Relaxed structures: Pm-3m LaSn3(100) on P4/nmm ZrSiSe(001)

5 cells of LaSn3(100) on 8 of ZrSiSe(001), with [02-1] along [110]; the film is strained by −4.5% and −4.5% in the plane and +5.1% along its normal. The learned potential PET-MAD placed the film on the substrate, for up to three pairs of terminations. DFT then relaxed up to 6 Å on each side of the interface, with the rest of the substrate held and the rest of the film rigid, and the same atoms of each slab alone.

The interface (15 La, 32 Se, 32 Si, 45 Sn and 32 Zr atoms), relaxed in r2SCAN+rVV10:
156
Lattice="7.2191 7.2191 0 -7.2191 7.2191 0 0 0 44.8" pbc="T T F"
Se -1.807 3.612 7.089
Se 1.802 3.612 7.089
Se -5.417 7.221 7.089
Se -1.807 7.221 7.089
Se 1.802 7.221 7.089
Se 5.412 7.221 7.089
Se -1.807 10.831 7.089
Se 1.802 10.831 7.089
Zr -0.002 1.806 8.219
Zr -3.612 5.416 8.219
Zr -0.002 5.416 8.219
Zr 3.607 5.416 8.219
Zr -3.612 9.025 8.219
Zr -0.002 9.025 8.219
Zr 3.607 9.025 8.219
Zr -0.002 12.635 8.219
Si 1.801 1.804 10.363
Si -0.002 3.61 10.363
Si 3.607 3.61 10.363
Si -1.808 5.413 10.363
Si 1.801 5.413 10.363
Si 5.41 5.413 10.363
Si -3.612 7.22 10.363
Si -0.003 7.22 10.363
Si 3.607 7.22 10.363
Si 7.217 7.22 10.363
Si -1.808 9.023 10.363
Si 1.801 9.023 10.363
Si 5.41 9.023 10.363
Si -0.002 10.829 10.363
Si 3.607 10.829 10.363
Si 1.801 12.632 10.363
Zr -1.805 3.61 12.515
Zr 1.805 3.61 12.515
Zr -5.414 7.219 12.515
Zr -1.805 7.219 12.515
Zr 1.805 7.219 12.515
Zr 5.414 7.219 12.515
Zr -1.805 10.829 12.515
Zr 1.805 10.829 12.515
Se 0 1.805 13.549
Se -3.609 5.414 13.549
Se 0 5.414 13.549
Se 3.609 5.414 13.549
Se -3.61 9.024 13.549
Se 0 9.024 13.549
Se 3.61 9.024 13.549
Se 0 12.633 13.549
Se -1.805 3.61 15.713
Se 1.805 3.61 15.713
Se -5.414 7.219 15.713
Se -1.805 7.219 15.713
Se 1.805 7.219 15.713
Se 5.414 7.219 15.713
Se -1.805 10.829 15.713
Se 1.805 10.829 15.713
Zr 0 1.805 16.747
Zr -3.609 5.414 16.747
Zr 0 5.414 16.747
Zr 3.609 5.414 16.747
Zr -3.61 9.024 16.747
Zr 0 9.024 16.747
Zr 3.61 9.024 16.747
Zr 0 12.633 16.747
Si -3.605 3.608 18.913
Si -0.004 3.606 18.907
Si 3.607 3.611 18.89
Si -5.416 5.415 18.917
Si -1.798 5.407 18.91
Si 1.805 5.415 18.909
Si 5.415 5.426 18.903
Si -3.601 7.217 18.905
Si 0.01 7.217 18.911
Si 3.605 7.214 18.916
Si -5.412 9.011 18.902
Si -1.797 9.019 18.892
Si 1.806 9.026 18.916
Si 5.417 9.019 18.915
Si 0.015 10.835 18.901
Si 0 14.434 18.921
Zr -1.803 3.601 21.033
Zr 1.814 3.593 21.007
Zr -5.401 7.219 21.039
Zr -1.785 7.222 21.018
Zr 5.408 7.208 21.047
Zr -1.8 10.84 20.982
Zr 1.808 10.838 21.041
Zr 1.808 7.206 21.051
Se -3.554 9.046 22.106
Se 0.019 1.783 22.207
Se -3.576 5.435 22.198
Se 0.013 5.384 22.244
Se 3.58 5.351 22.227
Se 3.6 9.019 22.183
Se -0.009 9.063 22.178
Se -0.032 12.636 22.308
La -1.222 10.465 24.712
La 0.233 0.329 24.928
La 1.686 4.782 24.853
Sn -4.144 9.06 24.919
La -2.72 6.142 25.08
Sn 0.192 7.608 25.088
Sn 4.589 6.136 25.187
La 3.126 8.994 25.165
Sn 1.659 11.859 25.202
Sn -1.193 3.253 25.254
Sn 0.985 2.547 27.47
Sn -3.397 3.99 27.529
Sn 3.845 3.955 27.458
Sn -0.476 5.445 27.486
Sn 2.365 6.819 27.523
Sn -4.841 6.904 27.522
Sn 5.317 8.283 27.523
Sn -1.971 8.364 27.473
Sn 0.862 9.719 27.476
Sn -0.486 12.585 27.467
La 0.221 0.365 29.996
Sn -1.223 3.252 29.996
La 1.665 4.696 29.996
La -2.667 6.14 29.996
Sn 4.553 6.14 29.996
Sn 0.221 7.584 29.996
Sn -4.11 9.027 29.996
La 3.109 9.027 29.996
La -1.223 10.471 29.996
Sn 1.665 11.915 29.996
Sn 0.943 2.53 32.508
Sn -3.388 3.974 32.508
Sn 3.831 3.974 32.508
Sn -0.501 5.418 32.508
Sn -4.832 6.862 32.508
Sn 2.387 6.862 32.508
Sn -1.945 8.306 32.508
Sn 5.274 8.306 32.508
Sn 0.943 9.749 32.508
Sn -0.501 12.637 32.508
La 0.217 0.364 34.885
La 1.661 4.696 34.885
La -2.671 6.139 34.885
La 3.105 9.027 34.885
La -1.227 10.471 34.885
Sn -1.225 3.255 35.703
Sn 4.55 6.143 35.703
Sn 0.219 7.587 35.703
Sn -4.113 9.031 35.703
Sn 1.663 11.918 35.703
Sn 0.945 2.548 37.834
Sn -3.386 3.992 37.834
Sn 3.834 3.98 37.842
Sn -0.497 5.424 37.842
Sn -4.829 6.868 37.842
Sn 2.389 6.88 37.834
Sn -1.943 8.324 37.834
Sn 5.278 8.312 37.842
Sn 0.947 9.756 37.842
Sn -0.499 12.655 37.834

The strained slab of Pm-3m LaSn3(100) alone (15 La and 45 Sn atoms), relaxed in r2SCAN+rVV10:
60
Lattice="7.2191 7.2191 0 -7.2191 7.2191 0 0 0 26.88" pbc="T T F"
Sn -1.182 3.237 7.083
Sn 4.588 6.117 7.086
Sn 0.262 7.562 7.076
Sn -4.077 9.013 7.086
Sn 1.701 11.897 7.085
La 0.256 0.347 7.386
La 1.702 4.678 7.395
La -2.629 6.124 7.385
La 3.148 9.008 7.385
La -1.186 10.448 7.384
Sn 0.983 2.509 9.733
Sn -3.354 3.957 9.73
Sn 3.873 3.959 9.733
Sn -0.466 5.398 9.732
Sn -4.795 6.839 9.731
Sn 2.42 6.848 9.733
Sn -1.906 8.287 9.733
Sn 5.312 8.286 9.733
Sn 0.983 9.735 9.729
Sn -0.457 12.617 9.73
La 0.261 0.347 12.205
Sn -1.183 3.234 12.205
La 1.704 4.678 12.205
La -2.627 6.122 12.205
Sn 4.592 6.122 12.205
Sn 0.261 7.566 12.205
Sn -4.071 9.01 12.205
La 3.148 9.01 12.205
La -1.183 10.453 12.205
Sn 1.704 11.897 12.205
Sn 0.983 2.512 14.716
Sn -3.349 3.956 14.716
Sn 3.87 3.956 14.716
Sn -0.461 5.4 14.716
Sn -4.793 6.844 14.716
Sn 2.426 6.844 14.716
Sn -1.905 8.288 14.716
Sn 5.314 8.288 14.716
Sn 0.982 9.732 14.716
Sn -0.461 12.619 14.716
La 0.256 0.346 17.094
La 1.7 4.678 17.094
La -2.631 6.122 17.094
La 3.144 9.009 17.094
La -1.187 10.453 17.094
Sn -1.185 3.237 17.911
Sn 4.59 6.125 17.911
Sn 0.258 7.569 17.911
Sn -4.073 9.013 17.911
Sn 1.702 11.9 17.911
Sn 0.984 2.53 20.043
Sn -3.347 3.974 20.043
Sn 2.428 6.862 20.043
Sn -1.903 8.306 20.043
Sn -0.459 12.637 20.043
Sn 3.874 3.962 20.051
Sn -0.458 5.406 20.051
Sn -4.789 6.85 20.051
Sn 5.318 8.294 20.051
Sn 0.986 9.738 20.051

The interface (15 La, 32 Se, 32 Si, 45 Sn and 32 Zr atoms), relaxed in r2SCAN+rVV10:
156
Lattice="7.2191 7.2191 0 -7.2191 7.2191 0 0 0 44.8" pbc="T T F"
Se -1.807 3.612 7.024
Se 1.802 3.612 7.024
Se -5.417 7.221 7.024
Se -1.807 7.221 7.024
Se 1.802 7.221 7.024
Se 5.412 7.221 7.024
Se -1.807 10.831 7.024
Se 1.802 10.831 7.024
Zr -0.002 1.806 8.153
Zr -3.612 5.416 8.153
Zr -0.002 5.416 8.153
Zr 3.607 5.416 8.153
Zr -3.612 9.025 8.153
Zr -0.002 9.025 8.153
Zr 3.607 9.025 8.153
Zr -0.002 12.635 8.153
Si 1.801 1.804 10.298
Si -0.002 3.61 10.298
Si 3.607 3.61 10.298
Si -1.808 5.413 10.298
Si 1.801 5.413 10.298
Si 5.41 5.413 10.298
Si -3.612 7.22 10.298
Si -0.003 7.22 10.298
Si 3.607 7.22 10.298
Si 7.217 7.22 10.298
Si -1.808 9.023 10.298
Si 1.801 9.023 10.298
Si 5.41 9.023 10.298
Si -0.002 10.829 10.298
Si 3.607 10.829 10.298
Si 1.801 12.632 10.298
Zr -1.805 3.61 12.45
Zr 1.805 3.61 12.45
Zr -5.414 7.219 12.45
Zr -1.805 7.219 12.45
Zr 1.805 7.219 12.45
Zr 5.414 7.219 12.45
Zr -1.805 10.829 12.45
Zr 1.805 10.829 12.45
Se 0 1.805 13.484
Se -3.609 5.414 13.484
Se 0 5.414 13.484
Se 3.609 5.414 13.484
Se -3.61 9.024 13.484
Se 0 9.024 13.484
Se 3.61 9.024 13.484
Se 0 12.633 13.484
Se -1.805 3.61 15.648
Se 1.805 3.61 15.648
Se -5.414 7.219 15.648
Se -1.805 7.219 15.648
Se 1.805 7.219 15.648
Se 5.414 7.219 15.648
Se -1.805 10.829 15.648
Se 1.805 10.829 15.648
Zr 0 1.805 16.681
Zr -3.609 5.414 16.681
Zr 0 5.414 16.681
Zr 3.609 5.414 16.681
Zr -3.61 9.024 16.681
Zr 0 9.024 16.681
Zr 3.61 9.024 16.681
Zr 0 12.633 16.681
Si 0.001 0.001 18.844
Si -1.805 1.806 18.844
Si 1.803 1.807 18.845
Si -3.61 3.609 18.846
Si 0 3.61 18.848
Si 3.609 3.61 18.846
Si -5.415 5.414 18.846
Si -1.804 5.412 18.843
Si 1.805 5.413 18.846
Si -3.61 7.219 18.841
Si 0 7.219 18.843
Si 3.609 7.219 18.842
Si -1.804 9.025 18.843
Si 1.805 9.026 18.846
Si 0.001 10.829 18.848
Si -1.804 12.631 18.845
Zr -1.809 3.606 20.986
Zr 1.809 3.612 20.992
Zr -5.412 7.221 20.979
Zr -1.809 7.217 20.974
Zr 1.812 7.223 20.979
Zr 5.408 7.216 20.976
Zr -1.811 10.828 20.986
Zr 1.811 10.83 20.992
Se 0.004 1.797 22.123
Se -3.615 5.423 22.13
Se -0.009 5.418 22.12
Se 3.603 5.421 22.133
Se -3.6 9.022 22.129
Se 0.003 9.016 22.119
Se 3.619 9.023 22.134
Se -0.007 12.635 22.122
Sn -0.854 1.608 25.298
Sn 2.032 3.122 25.259
Sn -2.264 4.494 25.259
Sn 0.632 6.012 25.282
Sn -3.742 7.422 25.251
Sn 3.495 7.432 25.318
Sn -0.834 8.89 25.276
Sn 2.074 10.325 25.273
Sn -2.317 11.747 25.293
Sn 0.583 13.181 25.293
Sn -0.117 3.814 27.52
Sn -4.441 5.256 27.491
Sn -3.021 9.586 27.495
Sn 5.649 6.694 27.633
Sn 1.327 8.158 27.578
La 2.768 5.249 28.118
La -1.565 6.692 28.109
La -5.894 8.156 28.112
La 4.204 9.595 28.12
La -0.116 11.032 28.11
Sn -0.843 1.647 30.522
Sn 2.044 3.091 30.522
Sn -2.287 4.535 30.522
Sn 0.6 5.979 30.522
Sn -3.731 7.423 30.522
Sn 3.488 7.423 30.522
Sn -0.843 8.866 30.522
Sn 2.044 10.31 30.522
Sn -2.287 11.754 30.522
Sn 0.6 13.198 30.522
Sn -0.122 3.813 33.034
Sn -4.453 5.257 33.034
La 2.766 5.257 33.034
La -1.565 6.701 33.034
Sn 5.654 6.701 33.034
La -5.897 8.144 33.034
Sn 1.322 8.144 33.034
Sn -3.009 9.588 33.034
La 4.21 9.588 33.034
La -0.122 11.032 33.034
Sn -0.843 1.655 35.461
Sn 2.044 3.094 35.461
Sn -2.288 4.537 35.461
Sn 0.601 5.987 35.461
Sn -3.731 7.431 35.461
Sn 3.488 7.425 35.461
Sn -0.844 8.869 35.461
Sn 2.045 10.318 35.461
Sn -2.287 11.762 35.461
Sn 0.6 13.2 35.461
La 2.749 5.251 37.841
La -1.583 6.695 37.841
La -5.914 8.139 37.841
La 4.193 9.583 37.841
La -0.139 11.026 37.841
Sn -0.141 3.806 37.852
Sn -4.472 5.25 37.852
Sn 5.635 6.694 37.852
Sn 1.303 8.138 37.852
Sn -3.028 9.582 37.852

The strained slab of Pm-3m LaSn3(100) alone (15 La and 45 Sn atoms), relaxed in r2SCAN+rVV10:
60
Lattice="7.2191 7.2191 0 -7.2191 7.2191 0 0 0 25.92" pbc="T T F"
Sn -0.841 1.651 6.645
Sn 2.047 3.096 6.646
Sn -2.285 4.54 6.646
Sn 0.603 5.982 6.645
Sn -3.729 7.426 6.645
Sn 3.491 7.427 6.647
Sn -0.841 8.871 6.646
Sn 2.046 10.313 6.645
Sn -2.285 11.757 6.645
Sn 0.603 13.203 6.647
Sn -0.118 3.815 8.826
Sn -4.449 5.259 8.826
Sn 5.657 6.703 8.826
Sn 1.326 8.146 8.826
Sn -3.006 9.59 8.826
La 2.77 5.258 9.546
La -1.562 6.702 9.546
La -5.893 8.146 9.546
La 4.214 9.59 9.546
La -0.118 11.033 9.546
Sn -0.841 1.647 11.959
Sn 2.047 3.091 11.959
Sn -2.284 4.535 11.959
Sn 0.603 5.979 11.959
Sn -3.728 7.423 11.959
Sn 3.491 7.423 11.959
Sn -0.841 8.867 11.959
Sn 2.047 10.31 11.959
Sn -2.284 11.754 11.959
Sn 0.603 13.198 11.959
Sn -0.119 3.813 14.47
Sn -4.45 5.257 14.47
La 2.769 5.257 14.47
La -1.563 6.701 14.47
Sn 5.657 6.701 14.47
La -5.894 8.145 14.47
Sn 1.325 8.145 14.47
Sn -3.006 9.588 14.47
La 4.213 9.588 14.47
La -0.119 11.032 14.47
Sn -0.84 1.655 16.898
Sn 2.047 3.094 16.898
Sn -2.285 4.537 16.898
Sn 0.604 5.987 16.898
Sn -3.728 7.431 16.898
Sn 3.49 7.425 16.898
Sn -0.841 8.869 16.898
Sn 2.048 10.318 16.898
Sn -2.284 11.762 16.898
Sn 0.603 13.2 16.898
Sn -0.138 3.806 19.289
Sn -4.469 5.25 19.289
La 2.752 5.251 19.278
La -1.58 6.695 19.278
Sn 5.638 6.694 19.289
La -5.911 8.139 19.278
Sn 1.306 8.138 19.289
Sn -3.025 9.582 19.289
La 4.195 9.583 19.278
La -0.136 11.027 19.278
